Relaxed surfaces of HfCoNi (Imma)

Miller indices refer to the conventional cell with roughly a = 4.8 Å, b = 4.8 Å, c = 6.9 Å. A slab's termination, or an adsorbate's site, needn't be the most stable one. Unless it was free, the lattice is the bulk crystal's, which may come from another functional.

A (121) slab (16 Co, 16 Hf and 16 Ni atoms, net moment 0.3 μB), relaxed in r2SCAN:
48
Lattice="4.8835 0 0 0.324 16.2496 0 0 0 23.1848" pbc="T T F"
Ni 4.069 14.365 7.682
Hf 1.302 1.821 8.338
Hf 3.997 9.978 8.41
Co 3.613 0.3 8.465
Hf 1.626 15.002 8.536
Co 1.433 8.25 8.582
Ni 0.278 12.466 8.634
Co 0.19 4.487 8.721
Ni 2.512 4.527 8.729
Co 2.798 12.56 8.701
Hf 3.93 6.931 8.837
Ni 3.78 2.629 9.484
Ni 1.565 10.646 9.502
Hf 4.075 14.442 10.224
Ni 0.101 0.744 10.436
Co 2.502 0.767 10.443
Hf 1.501 6.291 10.442
Co 0.266 8.841 10.53
Ni 2.75 8.801 10.539
Co 1.579 12.893 10.601
Co 3.906 4.801 10.671
Hf 1.408 3.361 10.857
Hf 4.012 11.531 10.893
Ni 1.633 15.153 11.498
Ni 3.947 7.022 11.687
Hf 3.848 2.564 12.327
Hf 1.568 10.644 12.291
Co 1.35 1.124 12.513
Co 4.001 9.281 12.584
Ni 2.83 13.374 12.645
Ni 0.272 5.181 12.749
Co 2.754 5.159 12.741
Co 0.431 13.334 12.654
Hf 4.079 15.884 12.743
Hf 1.505 7.733 12.961
Ni 1.476 3.296 13.701
Ni 4.015 11.529 13.683
Hf 1.65 15.244 14.348
Co 0.183 1.438 14.464
Ni 2.744 1.398 14.456
Co 2.782 9.614 14.484
Hf 3.954 7.173 14.648
Ni 0.419 9.709 14.551
Co 4.147 13.925 14.603
Co 1.643 5.625 14.72
Hf 3.954 4.104 14.847
Hf 1.583 12.197 14.775
Ni 1.512 7.81 15.503

A (121) slab with C added as an adsorbate (1 C, 16 Co, 16 Hf and 16 Ni atoms), relaxed in r2SCAN with the first 25 atoms held:
49
Lattice="4.8835 0 0 0.324 16.2496 0 0 0 23.1848" pbc="T T F"
Ni 4.069 14.365 6.432
Hf 1.302 1.821 7.088
Co 3.613 0.3 7.215
Hf 3.997 9.978 7.16
Co 1.433 8.25 7.332
Hf 1.626 15.002 7.286
Ni 0.278 12.466 7.384
Co 0.19 4.487 7.471
Ni 2.512 4.527 7.479
Co 2.798 12.56 7.451
Hf 3.93 6.931 7.587
Ni 3.78 2.629 8.234
Ni 1.565 10.646 8.252
Hf 4.075 14.442 8.974
Ni 0.101 0.744 9.186
Co 2.502 0.767 9.193
Hf 1.501 6.291 9.192
Co 0.266 8.841 9.28
Ni 2.75 8.801 9.289
Co 3.906 4.801 9.421
Co 1.579 12.893 9.351
Hf 1.408 3.361 9.607
Hf 4.012 11.531 9.643
Ni 1.633 15.153 10.248
Ni 3.947 7.022 10.437
Hf 3.842 2.534 11.08
Hf 1.567 10.663 11.067
Co 1.375 1.132 11.269
Co 3.994 9.294 11.345
Co 0.425 13.343 11.387
Ni 2.822 13.38 11.404
Hf 4.093 15.84 11.434
Co 2.757 5.126 11.505
Ni 0.272 5.179 11.509
Hf 1.503 7.74 11.7
Ni 1.428 3.258 12.481
Ni 4.026 11.576 12.483
Co 0.122 1.306 13.225
Co 2.795 9.648 13.243
Ni 2.684 1.346 13.298
Ni 0.434 9.733 13.296
Hf 1.679 15.367 13.315
Hf 3.949 7.133 13.361
Co 4.173 14.081 13.37
Co 1.639 5.602 13.469
Hf 1.582 12.296 13.518
Hf 3.947 4.017 13.596
C 4.203 15.989 13.677
Ni 1.51 7.813 14.219

A (121) slab with CH3 added as an adsorbate (1 C, 16 Co, 3 H, 16 Hf and 16 Ni atoms, net moment 0.4 μB), relaxed in r2SCAN with the first 25 atoms held:
52
Lattice="4.8835 0 0 0.324 16.2496 0 0 0 23.1848" pbc="T T F"
Ni 4.069 14.365 6.432
Hf 1.302 1.821 7.088
Co 3.613 0.3 7.215
Hf 3.997 9.978 7.16
Co 1.433 8.25 7.332
Hf 1.626 15.002 7.286
Ni 0.278 12.466 7.384
Co 0.19 4.487 7.471
Ni 2.512 4.527 7.479
Co 2.798 12.56 7.451
Hf 3.93 6.931 7.587
Ni 3.78 2.629 8.234
Ni 1.565 10.646 8.252
Hf 4.075 14.442 8.974
Ni 0.101 0.744 9.186
Co 2.502 0.767 9.193
Hf 1.501 6.291 9.192
Co 0.266 8.841 9.28
Ni 2.75 8.801 9.289
Co 3.906 4.801 9.421
Co 1.579 12.893 9.351
Hf 1.408 3.361 9.607
Hf 4.012 11.531 9.643
Ni 1.633 15.153 10.248
Ni 3.947 7.022 10.437
Hf 1.569 10.65 11.038
Hf 3.847 2.535 11.064
Co 1.36 1.114 11.255
Co 3.997 9.277 11.342
Co 0.414 13.349 11.407
Ni 2.829 13.365 11.378
Co 2.751 5.142 11.49
Ni 0.269 5.18 11.5
Hf 4.108 15.846 11.508
Hf 1.509 7.739 11.71
Ni 1.454 3.279 12.447
Ni 4.043 11.534 12.415
Co 0.18 1.361 13.193
Ni 2.743 1.398 13.201
Co 2.784 9.64 13.234
Hf 1.699 15.205 13.15
Ni 0.43 9.727 13.297
Hf 3.958 7.154 13.386
Co 4.147 13.942 13.4
Co 1.633 5.618 13.465
Hf 1.631 12.244 13.526
Hf 3.936 4.078 13.582
Ni 1.518 7.818 14.237
C 2.655 13.884 15.038
H 3.764 13.9 15.264
H 2.28 14.774 15.569
H 2.308 13.044 15.676

A (121) slab with CH3 added as an adsorbate (1 C, 16 Co, 3 H, 16 Hf and 16 Ni atoms, net moment 0.9 μB), relaxed in r2SCAN with the first 25 atoms held:
52
Lattice="4.8835 0 0 0.324 16.2496 0 0 0 23.1848" pbc="T T F"
Ni 4.069 14.365 6.432
Hf 1.302 1.821 7.088
Co 3.613 0.3 7.215
Hf 3.997 9.978 7.16
Co 1.433 8.25 7.332
Hf 1.626 15.002 7.286
Ni 0.278 12.466 7.384
Co 0.19 4.487 7.471
Ni 2.512 4.527 7.479
Co 2.798 12.56 7.451
Hf 3.93 6.931 7.587
Ni 3.78 2.629 8.234
Ni 1.565 10.646 8.252
Hf 4.075 14.442 8.974
Ni 0.101 0.744 9.186
Co 2.502 0.767 9.193
Hf 1.501 6.291 9.192
Co 0.266 8.841 9.28
Ni 2.75 8.801 9.289
Co 3.906 4.801 9.421
Co 1.579 12.893 9.351
Hf 1.408 3.361 9.607
Hf 4.012 11.531 9.643
Ni 1.633 15.153 10.248
Ni 3.947 7.022 10.437
Hf 1.565 10.655 11.046
Hf 3.847 2.531 11.066
Co 1.361 1.112 11.257
Co 3.988 9.273 11.345
Co 0.407 13.329 11.359
Ni 2.82 13.379 11.405
Ni 0.271 5.173 11.499
Co 2.754 5.151 11.487
Hf 4.103 15.842 11.518
Hf 1.501 7.742 11.706
Ni 1.489 3.281 12.449
Ni 4.01 11.539 12.417
Co 0.177 1.404 13.192
Ni 2.735 1.356 13.211
Co 2.777 9.641 13.235
Hf 1.654 15.205 13.188
Ni 0.421 9.738 13.298
Hf 3.949 7.157 13.382
Co 4.107 13.949 13.364
Co 1.642 5.618 13.465
Hf 1.538 12.257 13.536
Hf 3.961 4.082 13.579
Ni 1.507 7.821 14.233
C 0.64 13.908 15.062
H 4.405 13.998 15.222
H 1.039 14.787 15.593
H 0.901 13.062 15.729
